Relaxed surfaces of Ba2MgO3 (C2/c)

Miller indices refer to the conventional cell with roughly a = 6.0 Å, b = 11.6 Å, c = 12.7 Å, beta = 92.9°. A slab's termination, or an adsorbate's site, needn't be the most stable one. Unless it was free, the lattice is the bulk crystal's, which may come from another functional.

A (010) slab with H2O added as an adsorbate (Ba16H2Mg8O25), relaxed in r2SCAN with the first 32 atoms held:
51
Lattice="5.9049 0 0 0.6597 12.5983 0 0 0 26.1965" pbc="T T F"
Ba 1.566 1.847 6.773
Ba 4.669 4.453 6.773
O 4.009 1.699 7.101
O 2.226 4.6 7.101
Ba 1.833 7.243 7.731
Ba 5.061 11.654 7.731
O 5.001 6.627 7.939
O 1.893 12.271 7.939
O 3.447 9.449 8.192
O 0.165 3.15 8.882
Mg 4.811 8.338 8.941
Mg 2.083 10.56 8.941
Mg 4.445 2.069 8.994
Mg 1.79 4.23 8.994
O 0.495 9.449 9.036
O 4.533 0.396 10.032
O 3.117 3.15 9.979
O 1.702 5.903 10.032
Ba 1.507 0.936 10.256
Ba 4.728 5.363 10.256
O 4.457 7.943 10.91
O 2.438 10.955 10.91
Ba 1.848 8.225 11.266
Ba 5.047 10.672 11.266
Ba 4.47 1.926 12.431
Ba 1.764 4.373 12.431
O 1.175 1.644 12.786
O 5.06 4.656 12.786
Ba 4.789 7.236 13.44
Ba 2.105 11.662 13.44
O 1.91 6.695 13.665
O 4.984 12.203 13.665
O 0.495 9.45 13.692
O 3.179 3.106 14.649
Mg 1.554 2.053 14.709
Mg 1.819 8.376 14.687
Mg 5.069 10.523 14.683
Mg 4.736 4.265 14.758
O 3.443 9.45 14.795
O 0.257 3.227 15.52
O 1.716 0.358 15.776
O 4.493 5.976 15.751
Ba 4.392 0.913 16.042
Ba 1.846 5.388 16.004
O 1.392 8.031 16.591
O 5.498 10.862 16.577
Ba 4.843 8.151 16.927
Ba 1.996 10.716 16.962
H 1.176 1.216 17.138
H 0.494 2.553 17.072
O 0.674 1.834 17.75

A (010) slab with H2O added as an adsorbate (Ba16H2Mg8O25), relaxed in r2SCAN with the first 32 atoms held:
51
Lattice="5.9049 0 0 0.6597 12.5983 0 0 0 26.1965" pbc="T T F"
Ba 1.566 1.847 6.773
Ba 4.669 4.453 6.773
O 4.009 1.699 7.101
O 2.226 4.6 7.101
Ba 1.833 7.243 7.731
Ba 5.061 11.654 7.731
O 5.001 6.627 7.939
O 1.893 12.271 7.939
O 3.447 9.449 8.192
O 0.165 3.15 8.882
Mg 4.811 8.338 8.941
Mg 2.083 10.56 8.941
Mg 4.445 2.069 8.994
Mg 1.79 4.23 8.994
O 0.495 9.449 9.036
O 4.533 0.396 10.032
O 3.117 3.15 9.979
O 1.702 5.903 10.032
Ba 1.507 0.936 10.256
Ba 4.728 5.363 10.256
O 4.457 7.943 10.91
O 2.438 10.955 10.91
Ba 1.848 8.225 11.266
Ba 5.047 10.672 11.266
Ba 4.47 1.926 12.431
Ba 1.764 4.373 12.431
O 1.175 1.644 12.786
O 5.06 4.656 12.786
Ba 4.789 7.236 13.44
Ba 2.105 11.662 13.44
O 1.91 6.695 13.665
O 4.984 12.203 13.665
O 0.508 9.453 13.644
Mg 5.073 10.51 14.646
Mg 1.474 2.135 14.686
O 2.916 3.392 14.665
Mg 4.631 4.265 14.749
Mg 1.814 8.387 14.685
O 3.454 9.427 14.747
O 5.868 2.981 15.467
O 1.758 0.459 15.773
O 4.787 5.972 15.759
Ba 1.574 5.383 15.974
Ba 4.548 0.886 16.227
O 5.521 10.785 16.519
O 1.411 8.032 16.613
H 1.425 0.662 16.685
Ba 4.796 8.161 16.902
Ba 1.909 10.624 17.147
O 0.574 0.375 18.162
H 0.771 1.021 18.843
